Relaxed surfaces of DyZr2 (Cmcm)

Miller indices refer to the conventional cell with roughly a = 10.2 Å, b = 5.7 Å, c = 5.3 Å. A slab's termination, or an adsorbate's site, needn't be the most stable one. Unless it was free, the lattice is the bulk crystal's, which may come from another functional.

A (100) slab (4 Dy and 8 Zr atoms), relaxed in RPBE with the first 6 atoms held:
12
Lattice="5.297 0 0 0 5.7719 0 0 0 23.885" pbc="T T F"
Dy 1.324 1.324 6.446
Dy 3.973 4.448 6.446
Zr 3.973 1.924 8.341
Zr 1.324 3.848 8.341
Zr 1.324 0.912 9.747
Zr 3.973 4.86 9.747
Dy 3.973 1.797 11.635
Dy 1.324 3.975 11.635
Zr 1.324 0.913 13.513
Zr 3.973 4.859 13.513
Zr 3.973 1.847 14.906
Zr 1.324 3.925 14.906

A (100) slab (4 Dy and 8 Zr atoms), relaxed in RPBE with the first 6 atoms held:
12
Lattice="5.297 0 0 0 5.7719 0 0 0 23.885" pbc="T T F"
Zr 3.973 1.858 6.479
Zr 1.324 3.914 6.479
Zr 1.324 0.907 7.865
Zr 3.973 4.865 7.865
Dy 3.973 1.802 9.747
Dy 1.324 3.97 9.747
Zr 1.324 0.948 11.637
Zr 3.973 4.823 11.637
Zr 3.973 1.908 13.05
Zr 1.324 3.864 13.05
Dy 1.324 1.33 14.942
Dy 3.973 4.442 14.942

A (100) slab with N added as an adsorbate (4 Dy, 1 N and 8 Zr atoms), relaxed in RPBE with the first 6 atoms held:
13
Lattice="5.297 0 0 0 5.7719 0 0 0 23.885" pbc="T T F"
Dy 1.324 1.324 6.446
Dy 3.973 4.448 6.446
Zr 3.973 1.924 8.341
Zr 1.324 3.848 8.341
Zr 1.324 0.912 9.747
Zr 3.973 4.86 9.747
Dy 4.004 1.797 11.616
Dy 1.293 3.975 11.616
Zr 1.475 1.021 13.581
Zr 3.822 4.752 13.58
N 0 0 14.859
Zr 4.173 1.759 15.068
Zr 1.125 4.013 15.068

A (100) slab with N added as an adsorbate (4 Dy, 1 N and 8 Zr atoms), relaxed in RPBE with the first 6 atoms held:
13
Lattice="5.297 0 0 0 5.7719 0 0 0 23.885" pbc="T T F"
Dy 1.324 1.324 6.446
Dy 3.973 4.448 6.446
Zr 3.973 1.924 8.341
Zr 1.324 3.848 8.341
Zr 1.324 0.912 9.747
Zr 3.973 4.86 9.747
Dy 3.98 1.794 11.62
Dy 1.331 3.951 11.625
Zr 1.316 0.998 13.447
Zr 3.954 4.813 13.446
Zr 4.092 1.821 14.993
Zr 1.258 4.032 15.035
N 0.841 2.073 15.252

A (100) slab with N added as an adsorbate (4 Dy, 1 N and 8 Zr atoms), relaxed in RPBE with the first 6 atoms held:
13
Lattice="5.297 0 0 0 5.7719 0 0 0 23.885" pbc="T T F"
Dy 1.324 1.324 6.446
Dy 3.973 4.448 6.446
Zr 3.973 1.924 8.341
Zr 1.324 3.848 8.341
Zr 1.324 0.912 9.747
Zr 3.973 4.86 9.747
Dy 4.019 1.82 11.652
Dy 1.278 3.952 11.652
Zr 1.335 1.022 13.445
Zr 3.962 4.75 13.445
N 0 2.886 13.566
Zr 3.999 1.787 14.918
Zr 1.298 3.985 14.918
